Relaxed structures: Cmcm InPO4(010) on R-3m MgCN2(01-12)

1 cell of InPO4(010) on 2 of MgCN2(01-12), with [100] along [01-1-1]; the film is strained by −4.4% and −5.0% in the plane and +4.6% along its normal. The learned potential PET-MAD placed the film on the substrate, for up to three pairs of terminations. DFT then relaxed up to 6 Å on each side of the interface, with the rest of the substrate held and the rest of the film rigid, and the same atoms of each slab alone.

The interface (14 C, 10 In, 14 Mg, 28 N, 40 O and 10 P atoms), relaxed in r2SCAN+rVV10:
116
Lattice="0 5.0642 0 -6.4857 0 0 0 0 51.84" pbc="T T F"
N -4.866 2.479 6.722
N -1.623 2.479 6.722
C -4.864 1.314 7.048
C -1.621 1.314 7.048
Mg -3.244 3.781 7.162
Mg -0.001 3.781 7.162
N -4.865 0.133 7.416
N -1.622 0.133 7.416
N -3.244 3.556 9.294
N -0.001 3.556 9.294
C -3.244 2.411 9.708
C -0.001 2.411 9.708
Mg -4.866 4.945 9.657
Mg -1.623 4.945 9.657
N -3.243 1.263 10.12
N -0.001 1.263 10.12
N -4.864 4.582 11.839
N -1.621 4.582 11.839
Mg -3.243 0.911 12.292
Mg 0 0.911 12.292
C -4.864 3.443 12.292
C -1.621 3.443 12.292
N -4.864 2.304 12.745
N -1.621 2.304 12.745
N -3.243 0.556 14.449
N 0 0.556 14.449
Mg -4.864 1.949 14.902
Mg -1.621 1.949 14.902
C -3.243 4.481 14.902
C 0 4.481 14.902
N -3.243 3.343 15.355
N 0 3.343 15.355
N -4.864 1.594 17.058
N -1.621 1.594 17.058
C -4.864 0.456 17.511
C -1.621 0.456 17.511
Mg -3.243 2.988 17.511
Mg 0 2.988 17.511
N -4.864 4.381 17.964
N -1.621 4.381 17.964
N -6.468 2.631 19.655
N -3.253 2.605 19.677
C -6.448 1.505 20.126
C -3.276 1.477 20.15
Mg -1.619 4.025 20.1
Mg -4.861 4 20.156
N -3.3 0.346 20.617
N -6.429 0.376 20.597
N -1.559 3.634 22.146
N -4.849 3.642 22.437
C -1.655 2.493 22.594
Mg -0.064 0.032 22.715
Mg -3.149 4.926 22.768
N -1.738 1.374 23.052
C -5.034 2.657 23.139
N -5.228 1.624 23.791
O -2.812 4.252 24.606
O -0.177 4.472 24.604
P -1.5 4.213 25.32
In -6.139 1.446 25.845
O -1.341 2.807 25.994
O -1.457 0.241 26.426
O -4.622 2.901 26.559
O -4.532 0.294 26.673
In -2.931 1.683 26.813
P -4.56 4.088 27.591
O -0.077 1.585 28.218
O -3.246 3.971 28.342
O -5.778 4.108 28.456
O -2.587 1.481 28.797
P -1.135 1.525 29.256
O -1.047 0.32 30.243
O -1.054 2.733 30.238
In -5.916 4.06 30.537
In -2.673 4.061 30.536
O -4.291 0.321 30.83
O -4.299 2.734 30.838
P -4.291 1.528 31.818
O -5.568 1.539 32.606
O -3.018 1.517 32.605
O -6.265 4.046 32.622
O -2.327 4.069 32.621
P -1.056 4.055 33.412
O -1.054 0.201 34.393
O -1.047 2.852 34.399
In -5.916 1.528 34.692
In -2.673 1.529 34.691
O -4.299 0.202 34.993
O -4.291 2.853 34.985
P -4.291 4.06 35.973
O -6.265 1.514 36.778
O -2.327 1.537 36.776
O -3.018 4.049 36.761
O -5.568 4.071 36.762
P -1.056 1.523 37.567
O -1.054 2.733 38.549
O -1.047 0.32 38.554
In -5.916 4.06 38.848
In -2.673 4.061 38.846
O -4.291 0.321 39.14
O -4.299 2.734 39.149
P -4.363 1.525 40.119
O -5.744 1.552 40.718
O -2.422 3.99 40.947
O -6.38 4.17 40.972
O -3.199 1.45 41.052
P -1.167 4.034 41.775
O -1.088 2.764 42.675
O -1.248 0.168 42.812
In -5.989 1.305 42.77
O -4.693 2.913 42.901
In -2.842 1.718 43.157
O -4.333 0.237 43.633
P -4.49 3.789 44.227
O -3.108 3.269 44.654
O -5.673 3.736 45.093

The strained slab of Cmcm InPO4(010) alone (10 In, 40 O and 10 P atoms), relaxed in r2SCAN+rVV10:
60
Lattice="0 5.0642 0 -6.4857 0 0 0 0 33.6" pbc="T T F"
O -6.187 3.239 6.63
O -2.304 3.24 6.63
P -1.002 3.735 7.231
O -1.002 0.259 7.5
In -5.909 1.625 8.272
In -2.583 1.626 8.27
O -4.245 0.246 8.491
O -4.246 2.849 8.601
O -1.003 3.041 8.657
P -4.246 4.102 9.53
O -5.51 4.093 10.334
O -2.982 4.09 10.333
O -6.202 1.47 10.362
O -2.287 1.463 10.359
P -1.003 1.484 11.14
O -0.999 0.283 12.129
O -1.007 2.696 12.123
In -5.868 4.023 12.422
In -2.625 4.024 12.421
O -4.243 0.284 12.715
O -4.251 2.697 12.723
P -4.244 1.49 13.703
O -5.521 1.502 14.492
O -2.971 1.48 14.491
O -6.218 4.009 14.508
O -2.28 4.032 14.506
P -1.009 4.018 15.297
O -1.007 0.164 16.279
O -0.999 2.815 16.284
In -5.868 1.491 16.578
In -2.625 1.492 16.576
O -4.251 0.165 16.879
O -4.243 2.816 16.87
P -4.244 4.022 17.858
O -5.521 4.034 18.647
O -2.971 4.012 18.646
O -6.218 1.477 18.663
O -2.28 1.5 18.662
P -1.009 1.486 19.453
O -0.999 0.283 20.439
O -1.007 2.696 20.434
In -5.868 4.023 20.733
In -2.625 4.024 20.732
O -4.243 0.284 21.026
O -4.251 2.697 21.034
P -4.315 1.488 22.004
O -5.697 1.515 22.604
O -2.375 3.953 22.833
O -3.152 1.413 22.938
O -6.333 4.133 22.857
P -1.119 3.997 23.66
O -1.041 2.727 24.561
O -1.2 0.131 24.698
In -5.941 1.268 24.656
O -4.646 2.876 24.786
In -2.795 1.681 25.043
O -4.286 0.2 25.518
P -4.443 3.752 26.113
O -3.061 3.232 26.539
O -5.625 3.699 26.979
